Relaxed structures: Fm-3m HfO2(111) on 4H SiC(0001)A

3 cells of HfO2(111) on 4 of SiC(0001)A, with [11-2] along [11-20]; the film is strained by −0.4% and −0.4% in the plane and +0.6% along its normal. The learned potential PET-MAD placed the film on the substrate, for up to three pairs of terminations. DFT then relaxed up to 6 Å on each side of the interface, with the rest of the substrate held and the rest of the film rigid, and the same atoms of each slab alone.

The interface (40 C, 21 Hf, 42 O and 40 Si atoms), relaxed in r2SCAN+rVV10:
143
Lattice="6.1479 0 0 -3.074 5.3243 0 0 0 60.48" pbc="T T F"
C 1.532 0.915 7.926
C 0.015 3.538 7.937
C 3.045 3.537 7.932
Si 1.531 2.664 8.357
Si -1.545 2.845 8.432
Si -2.903 5.225 8.441
Si -0.171 5.233 8.434
C 3.09 0.01 10.342
C 6.129 0.01 10.343
C 4.609 2.639 10.343
C 1.536 2.662 10.348
Si 0.011 1.781 10.949
Si 3.061 1.78 10.949
Si 1.536 4.423 10.949
Si -1.537 4.435 10.951
C 0 1.775 12.845
C 3.074 1.775 12.845
C -1.537 4.437 12.845
C 1.537 4.437 12.845
Si 0 0 13.468
Si 3.074 0 13.468
Si -1.537 2.662 13.468
Si 1.537 2.662 13.468
C 0 0 15.354
C 3.074 0 15.354
C -1.537 2.662 15.354
C 1.537 2.662 15.354
Si 1.537 0.887 15.985
Si 4.611 0.887 15.985
Si 0 3.549 15.985
Si 3.074 3.549 15.985
C 1.537 0.887 17.877
C 4.611 0.887 17.877
C 0 3.549 17.877
C 3.074 3.549 17.877
Si 0 0 18.5
Si 3.074 0 18.5
Si -1.537 2.662 18.5
Si 1.537 2.662 18.5
C 0 0 20.385
C 3.074 0 20.385
C -1.537 2.662 20.385
C 1.537 2.662 20.385
Si 0 1.775 21.016
Si 3.074 1.775 21.016
Si -1.537 4.437 21.016
Si 1.537 4.437 21.016
C 0 1.775 22.908
C 3.074 1.775 22.908
C -1.537 4.437 22.908
C 1.537 4.437 22.908
Si 0 0 23.531
Si 3.074 0 23.531
Si -1.537 2.662 23.531
Si 1.537 2.662 23.531
C 0 0 25.417
C 3.074 0 25.417
C -1.537 2.662 25.417
C 1.537 2.662 25.417
Si 1.537 0.887 26.047
Si 4.611 0.887 26.047
Si 0 3.549 26.047
Si 3.074 3.549 26.047
C 4.598 0.884 27.942
C 0.006 3.572 27.932
C 3.068 3.576 27.927
C 1.526 0.904 27.969
Si -1.535 2.676 28.493
Si 3.056 0.01 28.593
Si 6.135 0.019 28.607
Si 1.538 2.691 28.569
C -1.53 2.674 30.299
C -0.02 0.037 30.538
C 1.554 2.718 30.466
C 3.032 0.017 30.569
Si 3.119 1.853 30.957
Si -0.026 1.873 31.149
Si -1.6 4.352 31.11
Si 1.519 4.473 31.123
O 3.499 2.209 32.591
O 1.405 4.436 32.838
C -1.828 3.558 32.855
O 1.218 0.96 33.594
Hf 0.118 2.807 33.816
Hf 3.042 4.76 34.178
Hf 3.06 1.17 34.38
O 5.105 1.29 34.677
O 2.202 2.974 34.951
O -0.371 4.587 34.968
O 3.342 4.854 36.252
O 3.238 1.188 36.468
O 0.179 2.807 36.537
Hf -0.791 4.628 37.086
Hf 5.337 1.169 37.199
Hf 2.174 2.881 37.178
O 1.236 1.102 37.94
O 4.239 2.977 37.876
O 1.257 4.69 37.852
O 5.32 1.144 39.344
O 2.246 2.918 39.344
O -0.828 4.693 39.344
Hf 1.222 1.144 40.08
Hf 4.296 2.918 40.08
Hf 1.222 4.693 40.08
O 3.271 1.143 40.815
O 0.197 2.918 40.815
O 3.271 4.693 40.815
O 1.222 1.144 42.27
O 4.296 2.918 42.27
O 1.222 4.693 42.27
Hf 3.271 1.144 43.005
Hf 0.197 2.918 43.005
Hf 3.271 4.693 43.005
O 5.32 1.143 43.74
O 2.247 2.918 43.74
O -0.827 4.693 43.74
O 3.271 1.144 45.195
O 0.197 2.918 45.195
O 3.271 4.693 45.195
Hf 5.321 1.144 45.931
Hf 2.247 2.918 45.931
Hf -0.827 4.693 45.931
O 1.222 1.143 46.666
O 4.296 2.918 46.666
O 1.222 4.693 46.666
O 5.321 1.142 48.132
O 2.247 2.917 48.132
O -0.827 4.691 48.132
Hf 1.218 1.141 48.867
Hf 4.292 2.916 48.867
Hf 1.218 4.691 48.867
O 3.272 1.141 49.614
O 0.198 2.916 49.614
O 3.272 4.691 49.614
O 1.223 1.141 51.016
O 4.297 2.916 51.016
O 1.223 4.691 51.016
Hf 3.269 1.138 51.755
Hf 0.196 2.913 51.755
Hf 3.269 4.688 51.755
O 5.322 1.143 52.56
O 2.248 2.918 52.56
O -0.826 4.692 52.56

The strained slab of Fm-3m HfO2(111) alone (21 Hf and 42 O atoms), relaxed in r2SCAN+rVV10:
63
Lattice="6.1479 0 0 -3.074 5.3243 0 0 0 33.6" pbc="T T F"
O 1.08 1.412 7.248
O 4.154 3.187 7.248
O 1.08 4.962 7.248
Hf 3.128 1.412 8.045
Hf 0.054 3.186 8.045
Hf 3.128 4.961 8.045
O 5.178 1.412 8.784
O 2.104 3.187 8.784
O -0.97 4.961 8.784
O 3.128 1.413 10.187
O 0.054 3.187 10.187
O 3.128 4.962 10.187
Hf 5.177 1.413 10.932
Hf 2.103 3.187 10.932
Hf -0.971 4.962 10.932
O 1.079 1.413 11.67
O 4.153 3.187 11.67
O 1.079 4.962 11.67
O 5.177 1.414 13.138
O 2.103 3.188 13.138
O -0.971 4.963 13.138
Hf 1.079 1.414 13.874
Hf 4.153 3.188 13.874
Hf 1.079 4.963 13.874
O 3.128 1.413 14.609
O 0.054 3.188 14.609
O 3.128 4.963 14.609
O 1.079 1.414 16.064
O 4.152 3.188 16.064
O 1.079 4.963 16.064
Hf 3.128 1.414 16.8
Hf 0.054 3.188 16.8
Hf 3.128 4.963 16.8
O 5.177 1.413 17.535
O 2.103 3.188 17.535
O -0.971 4.963 17.535
O 3.128 1.414 18.99
O 0.054 3.188 18.99
O 3.128 4.963 18.99
Hf 5.178 1.414 19.726
Hf 2.103 3.188 19.726
Hf -0.97 4.963 19.726
O 1.079 1.413 20.46
O 4.153 3.188 20.46
O 1.079 4.963 20.46
O 5.178 1.412 21.926
O 2.104 3.187 21.926
O -0.97 4.962 21.926
Hf 1.075 1.412 22.661
Hf 4.149 3.186 22.661
Hf 1.074 4.961 22.661
O 3.129 1.412 23.409
O 0.055 3.186 23.409
O 3.129 4.961 23.409
O 1.08 1.412 24.81
O 4.154 3.186 24.81
O 1.08 4.961 24.81
Hf 3.126 1.408 25.549
Hf 0.052 3.183 25.549
Hf 3.126 4.958 25.549
O 5.179 1.413 26.354
O 2.105 3.188 26.354
O -0.969 4.963 26.354

The interface (40 C, 21 Hf, 42 O and 40 Si atoms), relaxed in r2SCAN+rVV10:
143
Lattice="6.1479 0 0 -3.074 5.3243 0 0 0 60.48" pbc="T T F"
C 0.018 0.01 7.931
C 3.049 0.013 7.936
C 1.536 2.64 7.939
Si 4.608 0.702 8.44
Si 1.532 0.888 8.367
Si 0.149 3.639 8.437
Si 2.921 3.638 8.436
C 4.61 0.903 10.349
C -0.016 3.542 10.348
C 3.088 3.54 10.348
C 1.536 0.887 10.354
Si 0.014 0.008 10.933
Si 3.058 0.009 10.934
Si 1.536 2.645 10.933
Si 4.611 2.661 10.942
C 0 0 12.833
C 3.074 0 12.833
C -1.537 2.662 12.833
C 1.537 2.662 12.833
Si 0 1.775 13.463
Si 3.074 1.775 13.463
Si -1.537 4.437 13.463
Si 1.537 4.437 13.463
C 0 1.775 15.355
C 3.074 1.775 15.355
C -1.537 4.437 15.355
C 1.537 4.437 15.355
Si 0 0 15.978
Si 3.074 0 15.978
Si -1.537 2.662 15.978
Si 1.537 2.662 15.978
C 0 0 17.864
C 3.074 0 17.864
C -1.537 2.662 17.864
C 1.537 2.662 17.864
Si 1.537 0.887 18.495
Si 4.611 0.887 18.495
Si 0 3.549 18.495
Si 3.074 3.549 18.495
C 1.537 0.887 20.387
C 4.611 0.887 20.387
C 0 3.549 20.387
C 3.074 3.549 20.387
Si 0 0 21.01
Si 3.074 0 21.01
Si -1.537 2.662 21.01
Si 1.537 2.662 21.01
C 0 0 22.895
C 3.074 0 22.895
C -1.537 2.662 22.895
C 1.537 2.662 22.895
Si 0 1.775 23.526
Si 3.074 1.775 23.526
Si -1.537 4.437 23.526
Si 1.537 4.437 23.526
C 0 1.775 25.418
C 3.074 1.775 25.418
C -1.537 4.437 25.418
C 1.537 4.437 25.418
Si 0 0 26.041
Si 3.074 0 26.041
Si -1.537 2.662 26.041
Si 1.537 2.662 26.041
C 3.066 0.014 27.928
C 1.553 2.66 27.917
C 4.605 2.658 27.924
C -0.006 0.014 27.952
Si 0.013 3.55 28.493
Si 1.534 0.899 28.6
Si 4.594 0.885 28.582
Si 3.076 3.56 28.563
C 0.025 3.535 30.303
C 1.531 0.905 30.538
C 3.102 3.578 30.466
C 4.575 0.882 30.562
Si -1.478 2.713 30.951
Si 6.139 0.012 31.112
Si -0.05 5.214 31.113
Si 1.527 2.734 31.161
O -1.093 3.054 32.585
O 2.954 5.287 32.827
C -0.267 4.406 32.853
O 2.775 1.786 33.587
Hf 1.678 3.637 33.815
Hf 1.513 0.266 34.171
Hf 4.619 1.997 34.368
O 0.516 2.126 34.673
O 3.755 3.801 34.936
O 4.278 0.092 34.963
O 1.829 0.351 36.24
O 4.797 2.014 36.456
O 1.741 3.629 36.529
Hf 3.845 0.127 37.078
Hf 0.75 1.992 37.189
Hf 3.735 3.703 37.17
O 5.893 0.19 37.84
O 2.798 1.922 37.929
O -0.348 3.8 37.864
O 3.809 0.19 39.334
O 0.735 1.964 39.334
O 3.809 3.739 39.334
Hf 5.858 0.19 40.069
Hf 2.784 1.964 40.069
Hf -0.29 3.739 40.069
O 1.76 0.189 40.804
O 4.833 1.964 40.804
O 1.76 3.739 40.804
O 5.858 0.19 42.259
O 2.784 1.964 42.259
O -0.29 3.739 42.259
Hf 1.76 0.19 42.995
Hf 4.834 1.964 42.995
Hf 1.76 3.739 42.995
O 3.809 0.189 43.73
O 0.735 1.964 43.73
O 3.809 3.739 43.73
O 1.759 0.19 45.185
O 4.833 1.964 45.185
O 1.759 3.739 45.185
Hf 3.809 0.19 45.921
Hf 0.735 1.964 45.921
Hf 3.809 3.739 45.921
O 5.858 0.189 46.656
O 2.784 1.964 46.656
O -0.29 3.739 46.656
O 3.809 0.188 48.121
O 0.735 1.962 48.121
O 3.809 3.737 48.121
Hf 5.854 0.187 48.857
Hf 2.78 1.962 48.857
Hf -0.294 3.737 48.857
O 1.76 0.187 49.604
O 4.834 1.962 49.604
O 1.76 3.737 49.604
O 5.86 0.187 51.006
O 2.786 1.962 51.006
O -0.288 3.737 51.006
Hf 1.758 0.184 51.745
Hf 4.832 1.959 51.745
Hf 1.758 3.733 51.745
O 3.811 0.189 52.549
O 0.737 1.964 52.549
O 3.811 3.738 52.549

The interface (40 C, 21 Hf, 42 O and 40 Si atoms), relaxed in r2SCAN+rVV10:
143
Lattice="6.1479 0 0 -3.074 5.3243 0 0 0 60.48" pbc="T T F"
Si 3.072 1.773 7.54
C 1.629 0.942 8.468
C 4.512 0.941 8.466
C 3.071 3.441 8.463
C -0.004 3.549 8.601
Si 3.071 5.324 8.812
Si -1.455 2.71 9.16
Si 1.448 2.712 9.159
Si -0.003 5.225 9.16
C 3.073 5.324 10.867
C 3.073 0.009 11.039
C 1.545 2.656 11.038
C 4.6 2.656 11.037
Si -0.001 1.761 11.604
Si 3.073 1.773 11.638
Si -1.55 4.443 11.605
Si 1.548 4.443 11.605
C 0 1.775 13.507
C 3.074 1.775 13.507
C -1.537 4.437 13.507
C 1.537 4.437 13.507
Si 0 0 14.13
Si 3.074 0 14.13
Si -1.537 2.662 14.13
Si 1.537 2.662 14.13
C 0 0 16.016
C 3.074 0 16.016
C -1.537 2.662 16.016
C 1.537 2.662 16.016
Si 1.537 0.887 16.646
Si 4.611 0.887 16.646
Si 0 3.549 16.646
Si 3.074 3.549 16.646
C 1.537 0.887 18.539
C 4.611 0.887 18.539
C 0 3.549 18.539
C 3.074 3.549 18.539
Si 0 0 19.162
Si 3.074 0 19.162
Si -1.537 2.662 19.162
Si 1.537 2.662 19.162
C 0 0 21.047
C 3.074 0 21.047
C -1.537 2.662 21.047
C 1.537 2.662 21.047
Si 0 1.775 21.678
Si 3.074 1.775 21.678
Si -1.537 4.437 21.678
Si 1.537 4.437 21.678
C 0 1.775 23.57
C 3.074 1.775 23.57
C -1.537 4.437 23.57
C 1.537 4.437 23.57
Si 0 0 24.193
Si 3.074 0 24.193
Si -1.537 2.662 24.193
Si 1.537 2.662 24.193
C 0 0 26.079
C 3.074 0 26.079
C -1.537 2.662 26.079
C 1.537 2.662 26.079
Si 1.535 0.886 26.707
Si 4.61 0.882 26.715
Si -0.001 3.551 26.708
Si 3.078 3.553 26.71
C 1.525 0.887 28.585
C 4.602 0.871 28.624
C -0.003 3.549 28.599
C 3.089 3.554 28.606
Si 4.617 2.647 29.211
Si 1.548 2.679 29.213
Si -0.019 5.314 29.251
Si 3.066 5.318 29.266
C 1.564 2.622 31.044
C 2.899 0.05 31.127
C 4.633 2.62 31.113
C 0.079 0.048 31.161
Si 0.073 1.816 31.642
Si -1.583 4.36 31.669
Si 3.057 1.808 31.783
O 0.278 1.894 33.393
O -1.704 4.164 33.426
O 4.162 0.091 33.951
Hf -0.014 0.09 34.448
Hf 3.205 1.803 34.485
Hf 0.076 3.729 34.519
O 2.154 3.485 35.024
O 1.946 0.389 35.281
O -1.136 2.175 35.366
O 6.002 0.119 36.579
O 0.122 3.886 36.607
O 3.043 1.976 36.931
Hf 2.052 0.226 37.45
Hf -1.087 1.943 37.475
Hf 2.052 3.724 37.469
O 4.105 0.188 38.245
O 0.919 1.95 38.162
O -2.001 3.8 38.169
O 2.028 0.207 39.657
O -1.046 1.981 39.657
O 2.028 3.756 39.657
Hf 4.077 0.207 40.393
Hf 1.004 1.981 40.393
Hf -2.07 3.756 40.393
O -0.021 0.206 41.128
O 3.053 1.981 41.128
O -0.021 3.756 41.128
O 4.077 0.207 42.583
O 1.003 1.981 42.583
O -2.071 3.756 42.583
Hf -0.021 0.207 43.319
Hf 3.053 1.981 43.319
Hf -0.021 3.756 43.319
O 2.028 0.206 44.054
O -1.046 1.981 44.054
O 2.028 3.756 44.054
O -0.021 0.207 45.508
O 3.053 1.981 45.508
O -0.021 3.756 45.508
Hf 2.028 0.207 46.244
Hf -1.046 1.981 46.244
Hf 2.028 3.756 46.244
O 4.077 0.206 46.979
O 1.003 1.981 46.979
O -2.071 3.756 46.979
O 2.028 0.205 48.445
O -1.046 1.98 48.445
O 2.028 3.754 48.445
Hf 4.073 0.204 49.18
Hf 0.999 1.979 49.18
Hf -2.075 3.754 49.18
O -0.02 0.204 49.927
O 3.054 1.979 49.927
O -0.02 3.754 49.927
O 4.079 0.204 51.329
O 1.005 1.979 51.329
O -2.069 3.754 51.329
Hf -0.023 0.201 52.068
Hf 3.051 1.976 52.068
Hf -0.023 3.751 52.068
O 2.03 0.206 52.873
O -1.044 1.981 52.873
O 2.03 3.755 52.873
